Relaxed crystal structures

Y16C28O (P1), no spin, relaxed in r2SCAN:
{"group": "P1", "cell": {"a": 3.679, "b": 12.608, "c": 14.016, "alpha": 91.8, "beta": 98.32, "gamma": 90.85}, "sites": [["Y", "1a", 0.1247, 0.0392, 0.3817], ["Y", "1a", 0.8695, 0.532, 0.1114], ["Y", "1a", 0.8944, 0.9654, 0.6113], ["Y", "1a", 0.1695, 0.4654, 0.8874], ["Y", "1a", 0.1568, 0.2174, 0.7591], ["Y", "1a", 0.8763, 0.703, 0.7106], ["Y", "1a", 0.8774, 0.7926, 0.2181], ["Y", "1a", 0.1296, 0.3001, 0.2873], ["Y", "1a", 0.275, 0.7372, 0.4956], ["Y", "1a", 0.7474, 0.2387, -0.0029], ["Y", "1a", 0.7252, 0.2665, 0.502], ["Y", "1a", 0.2862, 0.7565, 0.9946], ["Y", "1a", 0.2677, 0.0121, 0.1245], ["Y", "1a", 0.7016, 0.5133, 0.391], ["Y", "1a", 0.7123, 1.0002, 0.874], ["Y", "1a", 0.2955, 0.4899, 0.6039], ["C", "1a", 0.1917, 0.6433, 0.3246], ["C", "1a", 0.8283, 0.1333, 0.1765], ["C", "1a", 0.8063, 0.366, 0.6628], ["C", "1a", 0.2118, 0.8556, 0.8356], ["C", "1a", 0.223, 0.1393, 0.9004], ["C", "1a", 0.245, 0.0872, 0.9823], ["C", "1a", 0.7922, 0.621, 0.5501], ["C", "1a", 0.2074, 0.3883, 0.4439], ["C", "1a", 0.2513, 0.1151, 0.5423], ["C", "1a", 0.7659, 0.6156, 0.9522], ["C", "1a", 0.7584, 0.8871, 0.4501], ["C", "1a", 0.2754, 0.3864, 0.0445], ["C", "1a", 0.3132, 0.6465, 0.2418], ["C", "1a", 0.6899, 0.1463, 0.2569], ["C", "1a", 0.7084, 0.3622, 0.7495], ["C", "1a", 0.3169, 0.8538, 0.7497], ["C", "1a", 0.3786, 0.665, 0.1513], ["C", "1a", 0.6175, 0.1693, 0.3459], ["C", "1a", 0.6506, 0.3442, 0.8394], ["C", "1a", 0.3778, 0.8354, 0.6581], ["C", "1a", 0.4174, 0.593, 0.7739], ["C", "1a", 0.6064, 0.0863, 0.7171], ["C", "1a", 0.591, 0.4117, 0.2252], ["C", "1a", 0.4174, 0.9099, 0.2733], ["C", "1a", 0.4338, 0.1074, 0.6307], ["C", "1a", 0.6027, 0.6121, 0.8601], ["C", "1a", 0.5876, 0.8913, 0.3613], ["C", "1a", 0.4214, 0.3896, 0.1374], ["O", "1a", 0.8455, 0.859, 0.0685]]}

Y16C28O (P1), no spin, relaxed in r2SCAN:
{"group": "P1", "cell": {"a": 3.726, "b": 12.681, "c": 13.783, "alpha": 89.29, "beta": 99.14, "gamma": 90.24}, "sites": [["Y", "1a", 0.1247, 0.0392, 0.3817], ["Y", "1a", 0.8634, 0.5426, 0.1228], ["Y", "1a", 0.8651, 0.9607, 0.6148], ["Y", "1a", 0.1114, 0.4635, 0.8837], ["Y", "1a", 0.1246, 0.1959, 0.8017], ["Y", "1a", 0.8639, 0.6934, 0.7101], ["Y", "1a", 0.8677, 0.8071, 0.2106], ["Y", "1a", 0.1282, 0.304, 0.2968], ["Y", "1a", 0.2579, 0.7349, 0.4921], ["Y", "1a", 0.7256, 0.2547, 0.0214], ["Y", "1a", 0.738, 0.2591, 0.5142], ["Y", "1a", 0.2646, 0.7591, 0.995], ["Y", "1a", 0.2913, 0.0164, 0.1023], ["Y", "1a", 0.6958, 0.5132, 0.3972], ["Y", "1a", 0.7143, 0.968, 0.8859], ["Y", "1a", 0.2991, 0.4814, 0.6122], ["C", "1a", 0.1582, 0.6385, 0.3264], ["C", "1a", 0.8212, 0.1399, 0.1801], ["C", "1a", 0.8334, 0.3564, 0.6813], ["C", "1a", 0.1783, 0.8456, 0.8234], ["C", "1a", 0.0999, 0.1409, 0.9653], ["C", "1a", 0.802, 0.881, 0.0487], ["C", "1a", 0.7907, 0.615, 0.5511], ["C", "1a", 0.2055, 0.3809, 0.4554], ["C", "1a", 0.2505, 0.1047, 0.5493], ["C", "1a", 0.7453, 0.6113, 0.9541], ["C", "1a", 0.751, 0.8888, 0.4493], ["C", "1a", 0.2268, 0.3981, 0.0536], ["C", "1a", 0.297, 0.6521, 0.2462], ["C", "1a", 0.6884, 0.1524, 0.2612], ["C", "1a", 0.6927, 0.3473, 0.7623], ["C", "1a", 0.3034, 0.8428, 0.7403], ["C", "1a", 0.3704, 0.6726, 0.1557], ["C", "1a", 0.6229, 0.172, 0.3522], ["C", "1a", 0.6111, 0.3327, 0.8528], ["C", "1a", 0.3714, 0.8283, 0.649], ["C", "1a", 0.4102, 0.5822, 0.7731], ["C", "1a", 0.5961, 0.0858, 0.7309], ["C", "1a", 0.5863, 0.416, 0.2333], ["C", "1a", 0.4054, 0.919, 0.2688], ["C", "1a", 0.4142, 0.1032, 0.6419], ["C", "1a", 0.5795, 0.6045, 0.8625], ["C", "1a", 0.5803, 0.8971, 0.3579], ["C", "1a", 0.4017, 0.4001, 0.1449], ["O", "1a", 0.2465, 0.0524, 0.9217]]}

Y4C7 (P21/c), relaxed in r2SCANh:
{"group": "P2_1/c", "cell": {"a": 3.704, "b": 12.604, "c": 13.763, "beta": 98.74}, "sites": [["Y", "4e", 0.124, 0.0393, 0.3814], ["Y", "4e", 0.1324, 0.1957, 0.7897], ["Y", "4e", 0.2643, 0.737, 0.4925], ["Y", "4e", 0.301, 0.0148, 0.1075], ["C", "4e", 0.1671, 0.6405, 0.3241], ["C", "4e", 0.2082, 0.1168, 0.95], ["C", "4e", 0.2459, 0.11, 0.5485], ["C", "4e", 0.3033, 0.6517, 0.2431], ["C", "4e", 0.3753, 0.6711, 0.1524], ["C", "4e", 0.4104, 0.5836, 0.7717], ["C", "4e", 0.4149, 0.1042, 0.6394]]}
